Relaxed structures: P-3m1 Ag2BaS2(0001) on F-43m InP(111)B

4 cells of Ag2BaS2(0001) on 4 of InP(111)B, with [1-210] along [10-1]; the film is strained by −4.4% and −4.4% in the plane and +4.3% along its normal. The learned potential PET-MAD placed the film on the substrate, for up to three pairs of terminations. DFT then relaxed up to 6 Å on each side of the interface, with the rest of the substrate held and the rest of the film rigid, and the same atoms of each slab alone.

The interface (32 Ag, 16 Ba, 28 In, 28 P and 32 S atoms), relaxed in r2SCAN+rVV10:
136
Lattice="8.3241 0 0 -4.162 7.2089 0 0 0 64.8" pbc="T T F"
In 4.173 2.575 6.735
In -2.222 5.916 6.734
In 2.248 5.921 6.733
P 1.844 3.461 6.847
P 0.015 0.289 6.851
P -1.818 3.456 6.85
P 0.013 7.205 6.919
In 0.009 0.018 9.439
In -2.058 3.595 9.439
In 2.071 3.595 9.436
In 0.01 7.208 9.529
P 2.083 1.206 10.327
P 6.259 1.204 10.327
P 0.007 4.796 10.327
P 4.169 4.805 10.308
In 2.081 1.202 12.867
In 6.243 1.202 12.867
In 0 4.806 12.867
In 4.162 4.806 12.867
P 0 2.403 13.717
P 4.162 2.403 13.717
P -2.081 6.007 13.717
P 2.081 6.007 13.717
In 0 2.403 16.265
In 4.162 2.403 16.265
In -2.081 6.007 16.265
In 2.081 6.007 16.265
P 0 0 17.115
P 4.162 0 17.115
P -2.081 3.604 17.115
P 2.081 3.604 17.115
In 0 0 19.664
In 4.162 0 19.664
In -2.081 3.604 19.664
In 2.081 3.604 19.664
P 2.081 1.202 20.513
P 6.243 1.202 20.513
P 0 4.806 20.513
P 4.162 4.806 20.513
In 2.081 1.202 23.062
In 6.243 1.202 23.062
In 0 4.806 23.062
In 4.162 4.806 23.062
P 0.005 2.405 23.928
P 4.158 2.404 23.924
P -2.077 6.009 23.859
P 2.08 6.002 23.923
In -1.947 6.091 26.372
In 0.014 2.417 26.486
In 4.234 2.35 26.48
In 2.066 6.105 26.478
P 2.126 3.634 27.303
P -2.067 3.66 27.295
P -4.111 7.201 27.294
P 4.189 0.02 27.451
Ag 5.012 5.299 28.886
Ag -0.262 0.523 29.669
Ag -1.763 3.122 29.673
In 1.983 3.553 29.791
Ag -0.045 7.193 29.897
S 1.988 1.257 30.923
S 0 4.703 30.924
S 3.916 4.667 31.039
S 6.129 1.138 31.128
Ba -2.196 5.944 32.78
Ba -0.107 2.345 32.967
Ba 4.059 2.316 32.982
Ba 1.952 5.966 32.982
S 6.133 3.573 34.838
S 4.077 7.135 34.838
S 1.973 3.545 34.888
S -0.148 7.127 34.855
Ag 1.97 1.14 35.789
Ag 6.132 1.14 35.789
Ag -0.111 4.744 35.789
Ag 4.051 4.744 35.789
Ag 1.969 3.543 37.548
Ag 6.131 3.543 37.548
Ag -0.112 7.147 37.548
Ag 4.05 7.147 37.548
S 1.97 1.14 38.498
S 6.132 1.14 38.498
S -0.111 4.745 38.498
S 4.051 4.745 38.498
Ba -0.111 2.341 40.423
Ba 4.051 2.341 40.423
Ba -2.192 5.946 40.423
Ba 1.97 5.946 40.423
S 1.97 3.542 42.348
S 6.132 3.542 42.348
S -0.111 7.147 42.348
S 4.051 7.147 42.348
Ag 1.97 1.14 43.301
Ag 6.132 1.14 43.301
Ag -0.111 4.744 43.301
Ag 4.051 4.744 43.301
Ag 1.969 3.543 45.06
Ag 6.131 3.543 45.06
Ag -0.112 7.147 45.06
Ag 4.05 7.147 45.06
S 1.97 1.14 46.01
S 6.132 1.14 46.01
S -0.111 4.745 46.01
S 4.051 4.745 46.01
Ba -0.111 2.341 47.935
Ba 4.051 2.341 47.935
Ba -2.192 5.946 47.935
Ba 1.97 5.946 47.935
S 1.97 3.542 49.86
S 6.132 3.542 49.86
S -0.111 7.147 49.86
S 4.051 7.147 49.86
Ag 1.97 1.14 50.813
Ag 6.132 1.14 50.813
Ag -0.111 4.744 50.813
Ag 4.051 4.744 50.813
Ag 1.969 3.543 52.572
Ag 6.131 3.543 52.572
Ag -0.112 7.147 52.572
Ag 4.05 7.147 52.572
S 1.971 1.142 53.536
S 6.133 1.142 53.536
S -0.11 4.746 53.536
S 4.053 4.746 53.536
Ba -0.11 2.344 55.455
Ba 4.052 2.344 55.455
Ba -2.191 5.948 55.455
Ba 1.971 5.948 55.455
S 1.972 3.544 57.448
S 6.134 3.544 57.448
S -0.109 7.148 57.448
S 4.053 7.148 57.448
Ag 1.972 1.141 58.041
Ag 6.134 1.141 58.041
Ag -0.109 4.745 58.041
Ag 4.053 4.745 58.041

The strained slab of P-3m1 Ag2BaS2(0001) alone (32 Ag, 16 Ba and 32 S atoms), relaxed in r2SCAN+rVV10:
80
Lattice="8.3241 0 0 -4.162 7.2089 0 0 0 40.96" pbc="T T F"
Ag 1.97 3.543 6.657
Ag 6.132 3.543 6.657
Ag -0.112 7.147 6.657
Ag 4.051 7.147 6.657
S 1.971 1.139 7.22
S 6.133 1.139 7.22
S -0.109 4.743 7.22
S 4.052 4.743 7.22
Ba -0.112 2.342 9.222
Ba 4.05 2.342 9.222
Ba -2.193 5.946 9.222
Ba 1.969 5.946 9.222
S 1.969 3.543 11.145
S 6.131 3.543 11.145
S -0.112 7.148 11.145
S 4.05 7.148 11.145
Ag 1.969 1.14 12.089
Ag 6.131 1.14 12.089
Ag -0.112 4.745 12.089
Ag 4.05 4.745 12.089
Ag 1.968 3.543 13.848
Ag 6.13 3.543 13.848
Ag -0.113 7.148 13.848
Ag 4.049 7.148 13.848
S 1.969 1.141 14.798
S 6.131 1.141 14.798
S -0.112 4.745 14.798
S 4.05 4.745 14.798
Ba -0.112 2.342 16.722
Ba 4.05 2.342 16.722
Ba -2.193 5.946 16.722
Ba 1.969 5.946 16.722
S 1.97 3.543 18.648
S 6.132 3.543 18.648
S -0.112 7.147 18.648
S 4.051 7.147 18.648
Ag 1.969 1.14 19.601
Ag 6.131 1.14 19.601
Ag -0.112 4.745 19.601
Ag 4.05 4.745 19.601
Ag 1.968 3.543 21.36
Ag 6.13 3.543 21.36
Ag -0.113 7.148 21.36
Ag 4.049 7.148 21.36
S 1.969 1.141 22.31
S 6.131 1.141 22.31
S -0.112 4.745 22.31
S 4.05 4.745 22.31
Ba -0.112 2.342 24.235
Ba 4.05 2.342 24.235
Ba -2.193 5.946 24.235
Ba 1.969 5.946 24.235
S 1.97 3.543 26.16
S 6.132 3.543 26.16
S -0.112 7.147 26.16
S 4.051 7.147 26.16
Ag 1.969 1.14 27.113
Ag 6.131 1.14 27.113
Ag -0.112 4.745 27.113
Ag 4.05 4.745 27.113
Ag 1.968 3.543 28.872
Ag 6.13 3.543 28.872
Ag -0.113 7.148 28.872
Ag 4.049 7.148 28.872
S 1.971 1.142 29.836
S 6.133 1.142 29.836
S -0.11 4.747 29.836
S 4.052 4.747 29.836
Ba -0.111 2.344 31.755
Ba 4.051 2.344 31.755
Ba -2.192 5.949 31.755
Ba 1.97 5.949 31.755
S 1.971 3.544 33.748
S 6.133 3.544 33.748
S -0.11 7.149 33.748
S 4.052 7.149 33.748
Ag 1.971 1.142 34.341
Ag 6.133 1.142 34.341
Ag -0.11 4.746 34.341
Ag 4.052 4.746 34.341

The interface (32 Ag, 16 Ba, 28 In, 28 P and 32 S atoms), relaxed in r2SCAN+rVV10:
136
Lattice="8.3241 0 0 -4.162 7.2089 0 0 0 67.2" pbc="T T F"
P -2.079 6.01 6.779
In -2.077 3.839 8.347
In -3.952 7.098 8.353
In -0.203 7.091 8.354
P 6.247 1.202 8.936
In 2.088 3.614 9.238
P 2.087 1.191 9.527
P -0.014 4.817 9.527
P 4.189 4.822 9.528
In 6.242 1.203 11.716
In 2.081 1.203 12.053
In 0.002 4.806 12.052
In 4.161 4.806 12.054
P 0 2.403 12.813
P 4.162 2.403 12.813
P -2.081 6.007 12.813
P 2.081 6.007 12.813
In 0 2.403 15.362
In 4.162 2.403 15.362
In -2.081 6.007 15.362
In 2.081 6.007 15.362
P 0 0 16.211
P 4.162 0 16.211
P -2.081 3.604 16.211
P 2.081 3.604 16.211
In 0 0 18.76
In 4.162 0 18.76
In -2.081 3.604 18.76
In 2.081 3.604 18.76
P 2.081 1.202 19.61
P 6.243 1.202 19.61
P 0 4.806 19.61
P 4.162 4.806 19.61
In 2.081 1.202 22.158
In 6.243 1.202 22.158
In 0 4.806 22.158
In 4.162 4.806 22.158
P 0 2.403 23.008
P 4.162 2.403 23.008
P -2.081 6.007 23.008
P 2.081 6.007 23.008
In -0.013 2.394 25.56
In 4.153 2.409 25.566
In -2.097 6.017 25.561
In 2.083 6.022 25.56
P 8.318 0.003 26.385
P -2.071 3.619 26.427
P 2.051 3.621 26.417
P -0.007 7.194 26.427
In 8.315 0.005 28.932
In 2.394 3.423 28.937
In 4.151 0.359 28.957
In 5.925 3.433 28.957
P 2.006 1.178 29.967
P 6.299 1.169 29.973
P 4.144 4.881 29.967
Ag 2.082 1.238 32.433
Ag 6.195 1.232 32.438
Ag 4.133 4.791 32.433
Ag -0.035 4.828 32.724
S -0.03 2.418 33.33
S -2.123 6.034 33.316
S 2.055 6.029 33.33
S 4.133 2.422 33.369
Ba 8.291 0.022 35.235
Ba 4.128 0.03 35.272
Ba 2.057 3.621 35.271
Ba 6.201 3.623 35.272
S 2.038 1.223 37.222
S 6.209 1.224 37.22
S -0.038 4.83 37.223
S 4.124 4.836 37.222
Ag -0.042 2.429 38.144
Ag 4.12 2.429 38.144
Ag -2.123 6.034 38.144
Ag 2.039 6.034 38.144
Ag 2.038 1.228 39.903
Ag 6.2 1.228 39.903
Ag -0.043 4.832 39.903
Ag 4.12 4.832 39.903
S -0.042 2.43 40.853
S 4.12 2.43 40.853
S -2.123 6.034 40.853
S 2.039 6.034 40.853
Ba 4.121 0.026 42.778
Ba 8.283 0.026 42.778
Ba 2.039 3.631 42.778
Ba 6.202 3.631 42.778
S 2.04 1.228 44.703
S 6.202 1.228 44.703
S -0.041 4.832 44.703
S 4.121 4.832 44.703
Ag -0.042 2.429 45.656
Ag 4.12 2.429 45.656
Ag -2.123 6.034 45.656
Ag 2.039 6.034 45.656
Ag 2.038 1.228 47.415
Ag 6.2 1.228 47.415
Ag -0.043 4.832 47.415
Ag 4.12 4.832 47.415
S -0.042 2.43 48.365
S 4.12 2.43 48.365
S -2.123 6.034 48.365
S 2.039 6.034 48.365
Ba 4.121 0.026 50.29
Ba 8.283 0.026 50.29
Ba 2.039 3.631 50.29
Ba 6.202 3.631 50.29
S 2.04 1.228 52.215
S 6.202 1.228 52.215
S -0.041 4.832 52.215
S 4.121 4.832 52.215
Ag -0.042 2.429 53.168
Ag 4.12 2.429 53.168
Ag -2.123 6.034 53.168
Ag 2.039 6.034 53.168
Ag 2.038 1.228 54.927
Ag 6.2 1.228 54.927
Ag -0.043 4.832 54.927
Ag 4.12 4.832 54.927
S -0.04 2.431 55.891
S 4.122 2.431 55.891
S -2.121 6.036 55.891
S 2.041 6.036 55.891
Ba 4.122 0.029 57.81
Ba 8.284 0.029 57.81
Ba 2.041 3.633 57.81
Ba 6.203 3.633 57.81
S 2.042 1.229 59.803
S 6.204 1.229 59.803
S -0.04 4.833 59.803
S 4.122 4.833 59.803
Ag -0.039 2.431 60.396
Ag 4.123 2.431 60.396
Ag -2.12 6.035 60.396
Ag 2.042 6.035 60.396
